Relaxed structures: Ca2SCl2

In Ca2SCl2, every Ca atom was replaced by Zn, Sr or Ba. Each began in the structure of Ca2SCl2, and the atoms and the lattice relaxed within its symmetry.

Ca2SCl2 (P-3m1), relaxed in optB88-vdW (CP2K):
{"group": "P-3m1", "cell": {"a": 4.077, "c": 8.824}, "sites": [["Ca", "2d", "1/3", "2/3", 0.1864], ["Cl", "2d", "1/3", "2/3", 0.6558], ["S", "1a", 0, 0, 0]]}

Zn2SCl2 (P-3m1), relaxed in rVV10 (our DFT code):
{"group": "P-3m1", "cell": {"a": 3.619, "c": 8.727}, "sites": [["Cl", "2d", "1/3", "2/3", 0.671], ["S", "1a", 0, 0, 0], ["Zn", "2d", "1/3", "2/3", 0.1706]]}

Zn2SCl2 (P-3m1), relaxed in r2SCAN+D3(BJ) (our DFT code):
{"group": "P-3m1", "cell": {"a": 3.547, "c": 8.718}, "sites": [["Cl", "2d", "1/3", "2/3", 0.6765], ["S", "1a", 0, 0, 0], ["Zn", "2d", "1/3", "2/3", 0.1672]]}

Zn2SCl2 (P-3m1), relaxed in optB88-vdW (CP2K):
{"group": "P-3m1", "cell": {"a": 3.608, "c": 8.708}, "sites": [["Cl", "2d", "1/3", "2/3", 0.6709], ["S", "1a", 0, 0, 0], ["Zn", "2d", "1/3", "2/3", 0.1706]]}

Sr2SCl2 (P-3m1), relaxed in rVV10 (our DFT code) (doubtful: it relaxed to a cell whose proportions differ from the given one's by over 8%):
{"group": "P-3m1", "cell": {"a": 4.459, "c": 8.301}, "sites": [["Cl", "2d", "1/3", "2/3", 0.6372], ["S", "1a", 0, 0, 0], ["Sr", "2d", "1/3", "2/3", 0.2045]]}

Sr2SCl2 (P-3m1), relaxed in r2SCAN+D3(BJ) (our DFT code) (doubtful: it relaxed to a cell whose proportions differ from the given one's by over 8%):
{"group": "P-3m1", "cell": {"a": 4.428, "c": 8.344}, "sites": [["Cl", "2d", "1/3", "2/3", 0.6402], ["S", "1a", 0, 0, 0], ["Sr", "2d", "1/3", "2/3", 0.2025]]}

Sr2SCl2 (P-3m1), relaxed in optB88-vdW (CP2K) (doubtful: it relaxed to a cell whose proportions differ from the given one's by over 8%):
{"group": "P-3m1", "cell": {"a": 4.498, "c": 8.137}, "sites": [["Cl", "2d", "1/3", "2/3", 0.6353], ["S", "1a", 0, 0, 0], ["Sr", "2d", "1/3", "2/3", 0.2076]]}

Ba2SCl2 (P-3m1), relaxed in rVV10 (our DFT code):
{"group": "P-3m1", "cell": {"a": 4.853, "c": 8.004}, "sites": [["Ba", "2d", "1/3", "2/3", 0.2165], ["Cl", "2d", "1/3", "2/3", 0.6282], ["S", "1a", 0, 0, 0]]}

Ba2SCl2 (P-3m1), relaxed in r2SCAN+D3(BJ) (our DFT code):
{"group": "P-3m1", "cell": {"a": 4.846, "c": 7.949}, "sites": [["Ba", "2d", "1/3", "2/3", 0.2162], ["Cl", "2d", "1/3", "2/3", 0.6295], ["S", "1a", 0, 0, 0]]}

Ba2SCl2 (P-3m1), relaxed in LDA (GPAW):
{"group": "P-3m1", "cell": {"a": 4.769, "c": 7.735}, "sites": [["Ba", "2d", "1/3", "2/3", 0.2173], ["Cl", "2d", "1/3", "2/3", 0.6275], ["S", "1a", 0, 0, 0]]}

Ba2SCl2 (P-3m1), relaxed in optB88-vdW (CP2K):
{"group": "P-3m1", "cell": {"a": 4.882, "c": 8.078}, "sites": [["Ba", "2d", "1/3", "2/3", 0.2161], ["Cl", "2d", "1/3", "2/3", 0.6277], ["S", "1a", 0, 0, 0]]}

Sr2SCl2 (P-3m1), held on the lattice of Ca2SCl2, relaxed in HSE06+D3 (VASP):
{"group": "P-3m1", "cell": {"a": 4.066, "c": 9.131}, "sites": [["Cl", "2d", "1/3", "2/3", 0.6399], ["S", "1a", 0, 0, 0], ["Sr", "2d", "1/3", "2/3", 0.193]]}

Sr2SCl2 (P-3m1), held on the lattice of Ca2SCl2, relaxed in rVV10 (our DFT code):
{"group": "P-3m1", "cell": {"a": 4.075, "c": 8.89}, "sites": [["Cl", "2d", "1/3", "2/3", 0.6314], ["S", "1a", 0, 0, 0], ["Sr", "2d", "1/3", "2/3", 0.1977]]}

Sr2SCl2 (P-3m1), held on the lattice of Ca2SCl2, relaxed in r2SCAN+D3(BJ) (our DFT code):
{"group": "P-3m1", "cell": {"a": 4.049, "c": 8.937}, "sites": [["Cl", "2d", "1/3", "2/3", 0.6342], ["S", "1a", 0, 0, 0], ["Sr", "2d", "1/3", "2/3", 0.1962]]}

Sr2SCl2 (P-3m1), held on the lattice of Ca2SCl2, relaxed in optB88-vdW (CP2K):
{"group": "P-3m1", "cell": {"a": 4.077, "c": 8.824}, "sites": [["Cl", "2d", "1/3", "2/3", 0.6304], ["S", "1a", 0, 0, 0], ["Sr", "2d", "1/3", "2/3", 0.1987]]}
